Relaxed crystal structures

Ag3WO3F3 (R3), relaxed in r2SCAN:
{"group": "R3", "cell": {"a": 5.949, "c": 13.728}, "sites": [["Ag", "3a", 0, 0, 0], ["Ag", "3a", 0, 0, 0.2254], ["Ag", "3a", 0, 0, 0.4865], ["W", "3a", 0, 0, 0.7554], ["O", "9b", 0.0261, 0.2817, 0.8123], ["F", "9b", 0.0957, 0.6925, 0.3183]]}

CsAgF2 (R-3m), relaxed in r2SCAN:
{"group": "R-3m", "cell": {"a": 4.404, "c": 21.21}, "sites": [["Ag", "3a", 0, 0, 0], ["Cs", "3b", 0, 0, 0.5], ["F", "6c", 0, 0, 0.0956]]}

Cs2AgF (R-3m), relaxed in r2SCAN:
{"group": "R-3m", "cell": {"a": 4.56, "c": 24.871}, "sites": [["Ag", "3a", 0, 0, 0], ["F", "3b", 0, 0, 0.5], ["Cs", "6c", 0, 0, 0.2306]]}

Cs2AgF5 (P4/mmm), relaxed in r2SCAN:
{"group": "P4/mmm", "cell": {"a": 6.395, "c": 4.418}, "sites": [["Ag", "1a", 0, 0, 0], ["Cs", "2e", 0, 0.5, 0.5], ["F", "4j", 0.2144, 0.2144, 0], ["F", "1d", 0.5, 0.5, 0.5]]}

Cs2AgF5 (C2/m), relaxed in r2SCAN:
{"group": "C2/m", "cell": {"a": 6.278, "b": 5.17, "c": 10.986, "beta": 114}, "sites": [["Ag", "2a", 0, 0, 0], ["Cs", "4i", 0.7357, 0, 0.3254], ["F", "4i", 0.1982, 0, 0.1885], ["F", "4i", 0.7337, 0, 0.0443], ["F", "2d", 0, 0.5, 0.5]]}

K2AgF5 (C2), relaxed in r2SCAN:
{"group": "C2", "cell": {"a": 5.962, "b": 5.683, "c": 9.082, "beta": 101.18}, "sites": [["Ag", "2a", 0, 0, 0], ["K", "4c", 0.7062, 0.0022, 0.3246], ["F", "4c", 0.923, 0.2349, 0.1337], ["F", "4c", 0.9245, 0.7669, 0.1371], ["F", "2b", 0, 0.2622, 0.5]]}

Rb2AgF5 (F222), relaxed in r2SCAN:
{"group": "F222", "cell": {"a": 5.471, "b": 6.291, "c": 17.948}, "sites": [["Rb", "8g", 0, 0, 0.3448], ["Ag", "4a", 0, 0, 0], ["F", "4d", 0.25, 0.25, 0.75], ["F", "8f", 0, 0.3048, 0], ["F", "8g", 0, 0, 0.1075]]}

Cs2AgF5 (F222), relaxed in r2SCAN:
{"group": "F222", "cell": {"a": 5.79, "b": 6.407, "c": 19.071}, "sites": [["Cs", "8g", 0, 0, 0.3467], ["Ag", "4a", 0, 0, 0], ["F", "4d", 0.25, 0.25, 0.75], ["F", "8f", 0, 0.299, 0], ["F", "8g", 0, 0, 0.101]]}
